ZrPt2Se6 (C2/m)

ZrPt2Se6 was modelled from SnPt2Se6 (C2/m; itself a constructed crystal) by replacing Sn by Zr.

Method
Structure relaxed by r2SCAN+D3(BJ) in the program VASP. Also run on that structure: the hybrid HSE06+D3(BJ) (VASP). Relaxed separately: rev-vdW-DF2 (VASP).

Computing times, on virtual CPUs of a shared Intel Xeon server
Method | k-points | One run
r2SCAN+D3(BJ) (VASP) | 9×9×4 | not given
r2SCAN+D3(BJ) (GPAW) | 9×9×4 | 11 min on 8 CPUs
rev-vdW-DF2 (VASP) | 9×9×4 | not given
HSE06+D3(BJ) (VASP) | 8×8×4 | not given
One run is the wall time to compute the 9-atom cell from scratch, at fixed geometry with those k-points, plus any analysis of its bands, orbitals and charges, which differs between methods. HSE06+D3(BJ) (VASP) takes its exact exchange from every second k-point along each axis.

A machine-learned potential finds that this structure, once disturbed, distorts and gains at least 10 meV per atom. Spin-orbit coupling is left out of the properties listed below, though the crystal holds Pt.

Properties
Property | r2SCAN+D3(BJ) | HSE06+D3(BJ) | rev-vdW-DF2
Band gap (eV) | 0.59 | 0.94 | 0.21
Formation energy (eV/atom) | −0.769 | n/a | −0.650
Volume per atom (Å³) | 23.33 | n/a | 23.34
Harmonic-mean electron mass (m_e) | 0.618 | n/a | n/a
Harmonic-mean hole mass (m_e) | 0.62 | n/a | n/a

In r2SCAN+D3(BJ) the gap is indirect; the valence edge is mainly Se p; the conduction edge is mainly Pt d and Se p.

Structure
The crystal is monoclinic (C2/m). Its primitive cell in fractional coordinates:
a, b, c = 6.438, 6.438, 10.286 Å; α, β, γ = 115.98°, 115.98°, 33.64°
Se 0.0075 0.0075 0.2665
Se 0.9925 0.9925 0.7335
Se 0.3168 0.3168 0.4178
Se 0.6832 0.6832 0.5822
Se 0.325 0.325 0.912
Se 0.675 0.675 0.088
Zr 0 0 0
Pt 0.3365 0.3365 0.669
Pt 0.6635 0.6635 0.331

Zr has 6 Se at 2.68 to 2.70 Å; Pt has 6 Se at 2.48 to 2.57 Å.